Relaxed surfaces of Zr5Sn3O (P63/mcm)

Miller indices refer to the conventional cell with roughly a = 8.4 Å, c = 5.8 Å. A slab's termination, or an adsorbate's site, needn't be the most stable one. Unless it was free, the lattice is the bulk crystal's, which may come from another functional.

A (10-10) slab (4 O, 12 Sn and 20 Zr atoms), relaxed in r2SCAN:
36
Lattice="5.7524 0 0 0 8.4485 0 0 0 28.2049" pbc="T T F"
Sn 1.438 2.56 7.436
Sn 4.314 5.889 7.436
Zr 0 0 7.94
Zr 2.876 0 7.94
Zr 4.314 3.259 8.801
Zr 1.438 5.19 8.801
Sn 4.314 0.798 10.392
Zr 1.438 2.341 10.446
Zr 4.314 6.107 10.446
Sn 1.438 7.651 10.392
O 0 4.224 10.478
O 2.876 4.224 10.478
Zr 4.314 3.221 12.141
Zr 1.438 5.228 12.141
Zr 0 0 12.859
Zr 2.876 0 12.859
Sn 1.438 2.533 13.388
Sn 4.314 5.915 13.388
Sn 4.314 1.691 14.817
Sn 1.438 6.758 14.817
Zr 0 4.224 15.346
Zr 2.876 4.224 15.346
Zr 1.438 1.004 16.063
Zr 4.314 7.445 16.063
O 0 0 17.727
O 2.876 0 17.727
Zr 4.314 1.883 17.759
Sn 1.438 3.427 17.813
Sn 4.314 5.022 17.813
Zr 1.438 6.565 17.759
Zr 1.438 0.966 19.404
Zr 4.314 7.483 19.404
Zr 0 4.224 20.265
Zr 2.876 4.224 20.265
Sn 4.314 1.665 20.769
Sn 1.438 6.784 20.769

A (10-10) slab with F added as an adsorbate (1 F, 8 O, 24 Sn and 40 Zr atoms), relaxed in r2SCAN with the first 36 atoms held:
73
Lattice="5.7524 8.4485 0 -5.7524 8.4485 0 0 0 28.2049" pbc="T T F"
Sn 1.438 2.56 6.186
Sn -1.438 5.889 6.186
Sn 1.438 11.008 6.186
Sn -1.438 14.337 6.186
Zr 0 0 6.69
Zr -2.876 8.449 6.69
Zr 0 8.449 6.69
Zr 2.876 8.449 6.69
Zr -1.438 3.259 7.551
Zr 1.438 5.19 7.551
Zr -1.438 11.707 7.551
Zr 1.438 13.638 7.551
Sn -4.314 7.651 9.142
Sn 1.438 7.651 9.142
Sn -1.438 9.246 9.142
Sn 4.314 9.246 9.142
Zr 1.438 2.341 9.196
O -2.876 4.224 9.228
O 0 4.224 9.228
O 2.876 4.224 9.228
Zr -1.438 6.107 9.196
Zr 1.438 10.79 9.196
O 0 12.673 9.228
Zr -1.438 14.556 9.196
Zr -1.438 3.221 10.891
Zr 1.438 5.228 10.891
Zr -1.438 11.669 10.891
Zr 1.438 13.676 10.891
Zr 0 0 11.609
Zr -2.876 8.449 11.609
Zr 0 8.449 11.609
Zr 2.876 8.449 11.609
Sn 1.438 2.533 12.138
Sn -1.438 5.915 12.138
Sn 1.438 10.982 12.138
Sn -1.438 14.364 12.138
Sn 1.438 6.749 13.54
Sn -4.314 6.754 13.576
Sn -1.441 10.135 13.578
Sn 4.318 10.135 13.578
Zr -0.007 4.227 14.089
Zr -2.87 12.675 14.089
Zr 0.005 12.664 14.094
Zr 2.871 12.663 14.095
Zr -1.401 7.445 14.819
Zr 4.279 7.445 14.819
Zr -4.314 9.419 14.825
Zr 1.439 9.454 14.79
O 0.017 8.423 16.405
O 2.862 8.42 16.406
Sn 1.438 3.413 16.506
Zr -4.314 6.541 16.51
Zr 1.438 6.518 16.464
Zr -1.492 10.348 16.534
Zr 4.368 10.348 16.534
Sn -1.456 5.029 16.559
O -5.733 8.462 16.561
O -2.891 8.46 16.56
Sn 1.437 11.851 16.577
Sn -1.421 13.477 16.559
Zr 1.438 9.276 18.071
Zr -1.515 7.454 18.193
Zr 4.39 7.454 18.192
Zr -4.315 9.47 18.216
Zr -0.015 4.094 18.957
Zr -2.884 4.26 19.027
Zr -2.863 12.543 18.956
Zr 0.005 12.712 19.027
Sn 1.438 6.644 19.442
Sn -4.314 6.82 19.547
Sn -1.177 10.058 19.52
Sn 4.052 10.057 19.52
F 1.436 2.581 19.837

A (10-10) slab with F added as an adsorbate (1 F, 8 O, 24 Sn and 40 Zr atoms), relaxed in r2SCAN with the first 36 atoms held:
73
Lattice="5.7524 8.4485 0 -5.7524 8.4485 0 0 0 28.2049" pbc="T T F"
Sn 1.438 2.56 6.186
Sn -1.438 5.889 6.186
Sn 1.438 11.008 6.186
Sn -1.438 14.337 6.186
Zr 0 0 6.69
Zr -2.876 8.449 6.69
Zr 0 8.449 6.69
Zr 2.876 8.449 6.69
Zr -1.438 3.259 7.551
Zr 1.438 5.19 7.551
Zr -1.438 11.707 7.551
Zr 1.438 13.638 7.551
Sn -4.314 7.651 9.142
Sn 1.438 7.651 9.142
Sn -1.438 9.246 9.142
Sn 4.314 9.246 9.142
Zr 1.438 2.341 9.196
O -2.876 4.224 9.228
O 0 4.224 9.228
O 2.876 4.224 9.228
Zr -1.438 6.107 9.196
Zr 1.438 10.79 9.196
O 0 12.673 9.228
Zr -1.438 14.556 9.196
Zr -1.438 3.221 10.891
Zr 1.438 5.228 10.891
Zr -1.438 11.669 10.891
Zr 1.438 13.676 10.891
Zr 0 0 11.609
Zr -2.876 8.449 11.609
Zr 0 8.449 11.609
Zr 2.876 8.449 11.609
Sn 1.438 2.533 12.138
Sn -1.438 5.915 12.138
Sn 1.438 10.982 12.138
Sn -1.438 14.364 12.138
Sn -4.315 6.76 13.566
Sn 1.438 6.752 13.559
Sn -1.441 10.138 13.564
Sn 4.317 10.138 13.564
Zr -2.875 4.226 14.1
Zr 0 4.222 14.108
Zr 2.873 4.223 14.108
Zr -0.004 12.673 14.1
Zr -1.433 7.428 14.817
Zr 4.312 7.427 14.816
Zr -4.313 9.464 14.813
Zr 1.44 9.465 14.792
O 2.873 8.45 16.434
O 0.006 8.462 16.43
Zr -4.316 6.554 16.505
Zr 1.435 6.577 16.49
O -2.868 8.423 16.474
Zr -1.437 10.323 16.497
Zr 4.306 10.322 16.497
O -0.008 16.882 16.469
Sn 1.434 3.434 16.6
Sn -1.429 4.996 16.601
Sn 1.435 11.89 16.567
Sn -1.452 13.445 16.601
Zr -1.442 7.47 18.147
Zr 4.286 7.472 18.143
Zr -4.329 9.354 18.119
Zr 1.422 9.421 18.108
Zr -0.005 12.653 19.041
Zr 2.869 12.663 19.042
Zr 0.055 4.189 19.147
Zr 2.807 4.195 19.145
Sn -4.327 6.764 19.515
Sn 1.424 6.858 19.452
Sn -1.415 10.091 19.491
Sn 4.267 10.091 19.49
F 1.434 3.814 20.753
